Relaxed structures: amorphous Sb24Te53.2S22.8

A learned potential made each cell by melting and quenching, and set its density. DFT then relaxed only the atoms.

A cell of the glass (S19Sb20Te44), relaxed in r2SCAN-D3:
83
Lattice="13.9056 0 0 0 13.9056 0 0 0 13.9056" pbc="T T T"
Sb 0.982 9.666 0.027
Sb 7.177 2.927 0.118
Te 0.131 0.037 0.413
S 5.044 9.297 0.436
Te 9.019 0.408 0.72
Sb 0.699 3.947 0.806
S 6.036 13.084 0.906
S 8.992 4.289 1.238
Sb 11.536 11.424 1.236
S 12.894 9.422 1.513
Te 2.131 12.42 1.621
S 12.336 4.215 1.666
S 9.399 10.327 1.712
Te 2.809 7.588 1.828
S 0.959 1.922 2.15
Sb 6.095 10.932 2.072
Te 3.735 2.191 2.413
Te 5.212 5.592 2.663
Te 6.463 2.9 2.919
Te 8.118 6.717 3.046
Sb 11.151 0.647 3.17
Te 0.887 6.182 3.213
S 4.081 11.279 3.368
Te 10.902 7.427 3.646
S 11.767 12.163 3.584
Te 7.032 8.88 4.486
Sb 0.411 9.563 4.575
Sb 8.506 11.891 4.716
S 9.221 0.519 4.762
Sb 3.575 0.996 5.025
Te 12.763 1.82 5.205
Te 11.451 5.201 5.226
Te 0.755 12.256 5.406
Te 1.998 6.023 5.762
Sb 4.94 10.774 5.798
Te 9.037 4.095 5.903
S 6.481 12.751 5.866
S 1.994 2.681 5.961
S 5.422 2.105 6.178
Te 12.2 8.613 6.334
Te 2.396 8.738 6.373
Sb 10.533 1.455 6.88
Te 5.659 6.133 6.862
Te 9.644 10.877 7.116
Te 2.78 12.106 7.246
Sb 7.564 8.377 7.306
Sb 3.758 3.403 7.54
S 5.771 9.805 8.127
Te 11.7 12.886 8.209
S 7.979 0.745 8.281
Te 12.969 3.181 8.252
Te 7.674 4.551 8.632
Te 13.584 9.513 8.623
Te 13.84 0.659 9.003
Sb 7.407 12.381 9.039
S 3.034 1.725 9.179
Te 1.884 5.889 9.214
Sb 4.484 7.014 9.315
Te 10.363 7.041 9.533
S 5.002 12.783 9.817
Te 11.301 9.607 10.128
Sb 9.716 0.888 10.212
Sb 5.197 1.311 10.228
Te 5.482 4.688 10.604
Te 7.98 7.958 10.627
Te 12.705 4.493 10.841
Te 1.856 12.328 10.8
Te 8.788 3.436 11.125
Te 2.88 9.67 11.124
S 8.37 13.042 11.251
Te 2.352 6.366 12.031
Te 0.268 2.518 12.128
Te 5.549 9.977 12.068
Te 13.457 11.791 12.263
Te 13.766 7.413 12.411
Te 4.133 1.642 12.891
Te 11.081 1.084 12.96
Te 8.826 10.033 13.234
Sb 4.077 12.78 13.36
S 10.772 6.951 13.499
Sb 8.376 7.261 13.544
Sb 10.914 4.442 13.579
Te 5.359 5.28 13.724

A cell of the glass (S19Sb20Te44), relaxed in r2SCAN-D3:
83
Lattice="13.9056 0 0 0 13.9056 0 0 0 13.9056" pbc="T T T"
S 5.679 2.097 0.003
Te 2.027 4.424 0.13
Te 7.697 5.003 0.092
S 1.831 0.597 0.533
Sb 6.421 13.714 0.73
Te 11.729 6.181 1.401
Te 2.547 10.598 1.812
Te 11.309 0.086 1.905
Te 9.492 9.932 2.028
Sb 0.291 12.428 2.528
Te 13.064 2.291 2.653
Sb 10.316 3.867 2.743
Te 5.962 8.618 2.693
Sb 5.259 2.913 2.777
Te 7.926 5.761 2.826
Te 1.977 3.792 2.931
S 7.652 2.101 3.085
Te 4.108 0.379 3.241
Te 5.575 11.355 3.171
Sb 0.578 8.657 3.449
Te 9.893 7.774 3.732
S 13.01 10.654 3.837
Te 3.133 6.176 3.938
Te 8.164 11.727 4.206
Sb 13.244 5.524 4.578
S 2.412 9.837 4.595
S 1.088 13.352 4.68
Te 10.188 0.513 4.95
S 10.949 4.954 5.152
S 5.217 3.27 5.319
Te 5.23 8.19 5.413
S 13.339 7.782 5.514
Sb 7.687 2.28 5.568
Sb 0.898 11.323 6.036
Sb 4.278 0.924 6.092
Te 6.796 5.992 6.107
S 6.626 0.203 6.297
Te 0.872 3.828 6.334
Sb 8.122 9.73 6.328
Te 12.282 1.527 6.408
Sb 3.17 5.445 6.812
Te 3.683 11.92 6.915
S 10.379 10.453 6.966
S 2.581 7.697 7.485
Te 12.672 13.074 8.004
Te 8.555 6.961 8.062
Sb 9.877 12.593 8.078
Te 10.369 3.41 8.182
Sb 11.933 7.874 8.219
S 6.95 10.88 8.195
Te 1.648 1.288 8.873
S 13.516 6.123 8.927
Sb 5.809 8.813 9.163
Te 13.408 10.07 9.305
Te 4.866 1.614 9.535
Te 8.08 4.607 9.54
Sb 1.459 7.497 9.742
Sb 4.326 12.338 9.656
Te 7.653 1.25 10.116
S 10.477 7.463 10.203
S 3.896 9.851 10.214
Te 11.135 1.851 10.296
Te 2.675 4.881 10.349
S 9.967 11.914 10.442
Te 13.849 2.759 10.496
Te 1.797 13.058 10.777
Sb 7.656 12.466 11.139
Te 5.134 5.787 11.231
Te 7.545 8.758 11.578
Sb 11.697 9.094 11.637
Te 13.747 7.331 12.641
Sb 3.625 1.179 12.688
Te 11.933 5.005 12.741
Te 1.86 10.694 12.952
S 4.747 12.872 12.991
Te 12.197 13.556 13.119
Te 5.645 9.329 13.418
S 8.43 12.908 13.417
Sb 0.132 2.226 13.744
Te 13.122 10.988 13.7
Te 9.67 3.104 13.761
Te 4.528 6.762 13.774
Te 9.98 7.94 13.859

A cell of the glass (S19Sb20Te44), relaxed in r2SCAN-D3:
83
Lattice="13.9056 0 0 0 13.9056 0 0 0 13.9056" pbc="T T T"
S 2.771 12.043 0.144
Te 13.749 9.277 0.152
Te 8.174 6.569 0.442
Te 10.2 2.046 0.473
Sb 0.398 4.507 0.721
Te 6.575 13.676 0.653
Sb 0.398 11.995 0.798
Te 2.557 2.666 1.36
Te 4.491 9.506 1.525
Te 10.595 5.585 1.63
Te 10.705 12.161 1.638
Te 1.645 7.064 1.832
Sb 7.936 11.45 1.827
Te 4.182 5.214 2.295
Te 6.526 3.49 2.465
Te 4.54 13.425 2.496
Te 9.832 2.036 3.205
Sb 11.451 7.957 3.208
S 9.169 8.953 3.228
Te 12.974 4.117 3.25
Te 5.514 7.501 3.296
S 13.473 13.872 3.543
Sb 11.026 13.494 4.112
Te 0.477 6.377 4.257
Te 0.964 11.155 4.418
Te 6.183 0.575 4.513
Te 7.271 4.913 4.688
Te 7.782 12.258 4.657
Sb 0.474 1.53 5.249
Sb 4.92 10.368 5.199
Te 12.377 10.407 5.287
S 10.95 6.883 5.363
Sb 8.679 7.84 5.441
Te 2.384 8.982 5.437
S 12.14 1.938 6.146
Te 8.375 2.417 6.256
S 9.401 9.996 6.544
Sb 4.151 4.859 6.626
Te 4.335 12.641 6.81
S 5.809 8.813 6.874
S 0.906 0.197 7.36
S 4.85 2.685 7.365
Te 10.285 4.148 7.442
Te 1.349 4.295 7.394
Te 0.409 7.187 7.732
Sb 12.343 0.04 7.772
Te 8.994 13.837 7.761
Te 13.074 9.821 8.04
Te 8.394 6.012 8.135
Sb 2.204 11.444 8.271
Sb 10.3 9.095 8.614
S 4.644 5.914 8.777
Sb 5.621 10.23 8.926
S 3.309 9.384 9.338
Te 12.441 5.867 9.384
S 12.374 1.426 9.777
Sb 4.76 3.678 9.808
Sb 9.996 2.171 9.902
Te 10.307 11.622 9.918
Te 7.144 13.417 9.939
Te 1.576 3.439 10.085
S 6.972 8.496 10.087
S 7.314 3.459 10.263
S 2.479 12.729 10.347
Sb 8.626 5.999 11.225
Te 4.871 0.866 11.38
Te 12.554 10.438 11.441
S 10.377 7.829 11.528
Te 10.799 4.262 11.654
Te 13.526 7.01 11.668
Sb 2.805 10.654 11.838
S 5.254 11.159 11.848
Te 2.088 5.594 11.883
Te 8.827 0.334 12.079
S 4.94 4.654 12.223
Te 13.094 13.059 12.336
Sb 6.481 9.102 12.453
Sb 6.614 2.839 12.567
Te 2.294 1.512 12.781
S 8.527 10.608 12.969
Te 3.747 7.914 13.28
Sb 9.973 8.766 13.737
Te 12.892 1.873 13.797

A cell of the glass (S19Sb20Te44), relaxed in r2SCAN-D3:
83
Lattice="13.9056 0 0 0 13.9056 0 0 0 13.9056" pbc="T T T"
Te 13.697 0.824 0.184
Te 10.207 4.133 0.217
Te 10.838 12.741 0.248
Te 13.419 10.052 0.433
S 7.437 0.715 0.831
Te 8.71 11.001 1.285
Te 13.107 3.17 1.42
Te 3.362 2.149 1.906
Sb 6.388 2.702 1.929
Te 1.711 9.347 2.049
S 12.44 6.424 2.329
Sb 11.675 8.727 2.307
S 5.018 12.35 2.495
Te 9.183 3.769 2.729
Te 4.674 8.098 2.827
Sb 7.417 13.11 2.801
Sb 8.299 6.632 3.165
Te 10.433 0.342 3.401
Te 7.036 9.452 3.444
Te 0.776 13.262 3.638
Sb 0.761 2.688 3.738
Sb 4.159 0.295 3.885
Te 12.169 12.106 3.928
Te 1.927 5.546 3.988
S 6.353 1.595 4.126
Te 5.793 5.788 4.246
Te 0.132 9.286 4.542
Sb 13.166 6.454 4.774
S 12.588 3.491 5.083
Te 9.956 9.708 5.439
Te 9.733 6.774 5.669
Te 9.591 0.411 6.049
S 3.932 11.679 6.039
Te 8.077 11.852 5.964
Te 9.494 3.568 6.147
S 2.316 1.792 6.192
Sb 3.669 9.258 6.467
Sb 1.166 13.488 6.546
Te 2.933 5.691 6.64
Te 6.914 4.091 6.83
S 6.103 9.048 7.067
S 12.966 0.603 7.213
Sb 13.532 3.013 7.317
S 5.757 0.555 7.38
Te 0.386 6.464 7.784
Te 13.19 10.769 8.003
Sb 3.865 1.864 8.298
Sb 4.867 12.317 8.29
Sb 10.556 9.822 8.466
Te 11.005 3.505 8.6
Sb 6.297 7.183 8.604
S 2.979 9.755 8.797
Te 8.413 12.21 8.794
Te 11.444 7.073 8.863
S 2.892 13.667 9.13
Sb 8.056 2.388 9.835
Te 3.737 7.632 9.825
S 7.885 8.304 10.173
Te 0.916 1.694 10.304
S 11.679 13.721 10.432
S 8.404 4.71 10.599
Sb 12.999 11.713 10.679
Te 6.914 10.443 10.751
Te 0.897 5.768 10.906
Te 12.993 3.612 11.127
Te 4.581 4.807 11.069
Sb 12.833 8.167 11.06
S 11.031 10.21 11.102
S 6.023 13.315 11.149
Te 5.451 1.947 11.176
Sb 9.606 13.175 11.632
S 9.313 1.683 11.815
S 11.595 6.704 12.647
Te 2.232 12.335 12.712
Te 2.187 1.651 12.838
Sb 7.668 4.353 12.913
Te 2.73 9.516 13.036
Te 5.457 10.16 13.436
Sb 4.897 13.05 13.367
Te 4.308 5.457 13.701
Te 1.559 6.072 13.72
Te 9.999 8.218 13.668
Te 7.277 7.013 13.753

A cell of the glass (S18Sb18Te42), relaxed in r2SCAN-D3:
78
Lattice="13.6251 0 0 0 13.6251 0 0 0 13.6251" pbc="T T T"
Te 8.817 8.832 0.071
Te 0.373 9.32 0.138
Sb 7.556 2.286 0.215
Te 0.032 4.675 0.297
Te 4.104 13.246 0.281
S 9.871 1.498 0.538
Te 6.853 13.208 0.754
Te 1.125 0.401 0.978
S 12.502 13.146 1.315
Te 5.685 6.417 1.427
Te 2.164 3.258 1.973
Te 11.176 7.706 2.01
Te 13.58 6.412 2.486
Te 3.574 9.362 2.717
Sb 6.597 10.425 2.914
Sb 12.768 11.216 2.904
Te 9.658 11.555 2.86
S 10.473 4.024 3.047
Te 2.202 11.807 3.17
Te 7.196 1.632 3.518
S 13.44 2.772 3.544
Sb 8.77 5.683 3.55
Te 3.044 5.475 3.741
Te 9.967 0.448 4.111
S 7.034 8.493 4.35
Te 3.453 1.261 4.546
Sb 12.152 4.579 4.75
Sb 10.076 8.754 4.811
S 6.219 11.815 4.887
Te 7.26 3.821 5.202
S 12.562 8.821 5.299
Te 12.488 12.64 5.359
Te 3.576 8.879 5.58
Sb 0.246 1.648 5.698
S 9.675 6.424 5.743
Sb 4.019 3.778 5.821
Te 1.876 11.072 5.975
S 11.701 2.688 6.378
Sb 6.783 9.98 6.455
S 9.313 10.25 6.681
Te 8.844 0.598 6.802
S 1.705 3.816 7.004
Sb 3.777 13.478 7.118
S 4.289 6.501 7.704
Sb 1.796 6.602 7.731
Sb 12.368 9.434 7.694
S 1.603 0.361 8.258
S 4.68 1.962 8.278
Te 6.845 12.606 8.43
Te 12.124 6.726 8.485
Te 10.887 13.562 8.507
Te 7.483 5.216 8.617
Te 1.486 9.485 8.751
Sb 2.446 2.562 9.138
Te 12.65 3.025 9.649
Sb 9.263 11.339 9.559
Te 8.871 7.317 9.731
Te 6.83 9.208 10.041
Te 4.479 11.74 10.001
S 1.945 5.724 10.083
Sb 4.226 6.738 10.241
Te 5.827 4.442 10.679
S 11.503 9.524 10.745
Te 13.506 12.543 10.866
Te 10.577 4.138 10.988
Sb 13.285 7.782 10.962
Te 4.23 0.544 11.322
S 7.768 1.774 11.359
Sb 10.065 1.021 11.734
Te 0.077 1.507 11.837
S 9.357 12.176 11.9
Te 11.46 6.183 12.67
Sb 11.893 11.087 12.694
Te 6.411 9.789 12.759
Te 3.094 9.575 13.139
Te 3.92 3.366 13.38
Te 3.487 6.344 13.354
Te 7.927 6.151 13.488

A cell of the glass (S18Sb20Te43), relaxed in r2SCAN-D3:
81
Lattice="13.7971 0 0 0 13.7971 0 0 0 13.7971" pbc="T T T"
Te 11.653 1.738 0.337
S 7.333 4.117 0.611
Te 4.227 1.452 0.75
S 11.295 10.558 0.744
S 12.494 5.262 0.922
Sb 0.608 13.202 0.915
Sb 13.652 7.404 0.977
Te 0.529 2.206 1.066
Te 9.963 8.737 1.519
Sb 7.575 1.789 1.562
Te 6.259 7.965 1.816
Te 2.843 9.33 1.883
Te 3.274 12.797 1.917
Sb 10.81 12.563 2.231
Te 2.247 6.578 2.304
Te 6.878 12.532 2.593
Te 10.295 2.361 2.713
Te 3.71 3.017 2.93
S 13.191 12.702 2.955
Te 7.989 6.178 3.138
Sb 11.459 5.364 3.183
Te 12.428 8.153 3.647
Te 6.149 2.655 4.382
S 10.518 11.7 4.535
Te 13.674 4.104 4.586
Te 2.515 10.112 4.641
Sb 5.439 13.594 4.786
Te 4.752 6.163 5.032
Sb 8.154 11.124 4.958
Te 8.547 7.868 5.309
Sb 1.572 0.293 5.48
Sb 0.607 6.823 5.61
Te 9.533 4.468 5.849
Te 8.931 1.796 5.861
Te 4.95 10.37 5.887
S 2.802 2.29 6.024
Te 12.857 10.682 6.275
S 13.084 0.852 6.352
S 7.192 13.046 6.404
Sb 6.085 7.775 6.851
Te 2.865 5.225 7.103
Sb 12.307 4.031 7.178
S 12.72 6.464 7.359
S 8.56 10.092 7.454
Te 1.117 9.3 7.616
S 2.289 13.16 7.657
Te 7.137 1.856 8.103
Sb 13.101 12.936 8.099
Te 10.272 13.082 8.228
Te 7.144 4.563 8.454
Sb 3.005 1.548 8.641
Sb 10.555 9.331 8.7
Te 0.924 3.488 8.993
Te 9.424 6.705 9.044
Te 3.504 7.075 9.053
Te 10.485 1.796 9.521
S 5.223 12.87 9.574
Sb 4.211 10.597 9.873
Sb 4.634 4.417 10.138
Te 13.609 8.866 10.143
S 6.337 9.454 10.211
Sb 7.897 11.392 10.226
Te 12.874 1.151 10.816
Te 12.322 4.685 10.877
S 2.268 0.567 10.963
S 9.748 9.923 10.959
S 5.667 2.413 11.411
Te 0.321 11.115 11.616
S 6.08 5.832 11.671
Te 10.186 6.313 11.656
Te 11.753 12.515 11.777
Sb 4.399 13.488 11.819
Te 0.948 6.296 11.909
Sb 7.686 3.719 11.999
S 3.717 11.159 12.247
Te 2.519 4.048 12.403
Te 3.262 8.065 12.651
Te 8.67 0.82 12.816
Te 7.675 11.9 13.091
Te 7.816 8.701 13.388
Sb 4.527 5.779 13.772
